Relaxed surfaces of GeZnAl2As4 (Cmc21)

Miller indices refer to the conventional cell with roughly a = 8.0 Å, b = 13.8 Å, c = 6.6 Å. A slab's termination, or an adsorbate's site, needn't be the most stable one. Unless it was free, the lattice is the bulk crystal's, which may come from another functional.

A (110) slab (8 Al, 16 As, 4 Ge and 4 Zn atoms), relaxed in r2SCAN:
32
Lattice="6.5843 0 0 0 7.9763 0 0 0 25.5121" pbc="T T F"
As 3.983 6.032 6.748
As 4.082 1.988 6.774
Zn 6.24 5.967 7.465
Al 6.327 2.001 7.581
Ge 3.406 0.009 8.086
Al 3.436 4.02 8.078
As 0.914 7.946 8.074
As 0.915 4.023 8.187
Al 0.052 0.011 10.401
As 4.166 -0.001 10.432
As 4.177 4.007 10.426
Ge 0.038 3.981 10.496
As 0.883 1.988 11.629
Al 3.354 2.018 11.553
As 0.881 5.993 11.62
Zn 3.344 5.973 11.568
Zn 0.052 2.003 13.944
As 4.173 1.983 13.892
As 4.175 5.988 13.883
Al 0.062 5.958 13.959
Ge 3.33 3.995 15.016
As 0.874 0.001 15.08
As 0.885 3.969 15.086
Al 3.344 7.965 15.111
As 4.207 3.954 17.325
As 4.206 0.03 17.438
Al 0.144 3.957 17.434
Ge 0.113 7.967 17.426
Al 3.034 5.976 17.931
Zn 2.948 2.009 18.047
As 0.79 5.989 18.739
As 0.691 1.944 18.764

A (100) slab (12 Al, 24 As, 6 Ge and 6 Zn atoms), relaxed in r2SCAN:
48
Lattice="6.5843 0 0 0 13.7992 0 0 0 25.9685" pbc="T T F"
As 0.843 1.32 6.888
As 4.135 12.479 6.888
Al 3.099 0.743 7.563
Al 6.391 13.056 7.563
As 0.722 4.698 8.769
As 4.014 9.102 8.769
As 4.211 2.366 8.941
As 0.919 11.433 8.941
Ge 0.116 2.366 9.01
Ge 3.408 11.433 9.01
Zn 2.99 4.409 9.407
Zn 6.282 9.391 9.407
Al 0.088 5.665 10.936
Al 3.38 8.134 10.936
As 0.892 1.139 11.002
Al 3.366 1.187 10.962
As 4.191 5.786 10.974
As 0.899 8.013 10.974
Al 0.074 12.612 10.962
As 4.184 12.66 11.002
Zn 0.076 2.326 12.984
As 4.191 2.356 12.984
As 0.895 4.604 12.984
Ge 3.339 4.679 12.984
Ge 0.047 9.12 12.984
As 4.187 9.195 12.984
As 0.899 11.443 12.984
Zn 3.368 11.473 12.984
As 0.892 1.139 14.966
Al 3.366 1.187 15.006
Al 0.088 5.665 15.032
As 4.191 5.786 14.994
As 0.899 8.013 14.994
Al 3.38 8.134 15.032
Al 0.074 12.612 15.006
As 4.184 12.66 14.966
Zn 2.99 4.409 16.561
Zn 6.282 9.391 16.561
Ge 0.116 2.366 16.959
As 4.211 2.366 17.028
As 0.919 11.433 17.028
Ge 3.408 11.433 16.959
As 0.722 4.698 17.2
As 4.014 9.102 17.2
Al 3.099 0.743 18.406
Al 6.391 13.056 18.406
As 0.843 1.32 19.081
As 4.135 12.479 19.081

A (010) slab (8 Al, 16 As, 4 Ge and 4 Zn atoms), relaxed in r2SCAN:
32
Lattice="6.5843 0 0 0 8.0042 0 0 0 25.4877" pbc="T T F"
As 0.624 0 6.756
As 0.873 4.002 6.835
Zn 2.87 0 7.432
Ge 3.05 4.002 7.626
Al 0.138 1.971 8.07
As 4.196 1.963 8.105
Al 0.138 6.033 8.07
As 4.196 6.041 8.105
As 0.874 1.996 10.435
As 0.874 6.009 10.435
Al 3.345 2.023 10.472
Al 3.345 5.981 10.472
Zn 0.063 0 11.603
As 4.182 0 11.608
Ge 0.063 4.002 11.558
As 4.199 4.002 11.604
As 0.907 0 13.884
Ge 3.355 0 13.93
As 0.89 4.002 13.88
Zn 3.355 4.002 13.885
Al 0.053 1.979 15.015
Al 0.053 6.025 15.015
As 4.167 2.007 15.053
As 4.167 5.998 15.053
As 0.904 2.039 17.383
Al 3.43 2.031 17.418
As 0.904 5.965 17.383
Al 3.43 5.973 17.418
Ge 6.342 0 17.862
Zn 6.162 4.002 18.056
As 4.166 0 18.652
As 3.916 4.002 18.732

A (130) slab (12 Al, 24 As, 6 Ge and 6 Zn atoms), relaxed in r2SCAN:
48
Lattice="6.5843 0 0 0 13.8476 0 0 0 25.896" pbc="T T F"
As 0.812 5.623 6.824
As 4.056 8.3 6.869
Zn 6.322 7.69 7.408
Al 3.037 6.213 7.49
As 0.766 2.246 8.724
As 4.241 4.577 8.81
As 4.105 11.673 8.76
Ge 0.136 4.583 8.901
As 0.916 9.26 8.887
Ge 3.404 9.325 8.967
Al 3.007 2.612 9.406
Al 6.36 11.28 9.466
Zn 0.093 1.308 10.868
Zn 3.353 5.738 10.852
As 0.883 5.784 10.941
Al 0.072 8.125 10.933
As 4.177 8.071 10.945
Al 3.383 12.648 10.903
As 4.191 1.167 10.965
As 0.897 12.788 10.976
As 0.897 2.312 12.95
As 4.186 4.631 12.908
Al 3.375 9.262 12.938
Ge 0.057 11.558 12.928
As 4.189 11.568 12.946
Ge 3.35 2.322 12.968
Al 0.083 4.618 12.958
As 0.894 9.249 12.988
As 4.189 1.092 14.92
As 0.899 12.713 14.931
Al 0.091 1.232 14.993
As 0.885 5.809 14.951
Al 3.364 5.755 14.963
Zn 0.061 8.142 15.044
As 4.175 8.096 14.955
Zn 3.385 12.571 15.028
Al 3.068 2.6 16.43
Al 6.299 11.268 16.49
Ge 0.112 4.555 16.929
As 4.208 4.62 17.009
Ge 3.428 9.297 16.995
As 0.813 2.206 17.136
As 0.949 9.303 17.086
As 4.058 11.634 17.172
Al 6.329 7.667 18.406
Zn 3.03 6.19 18.488
As 0.764 5.579 19.027
As 4.104 8.257 19.072
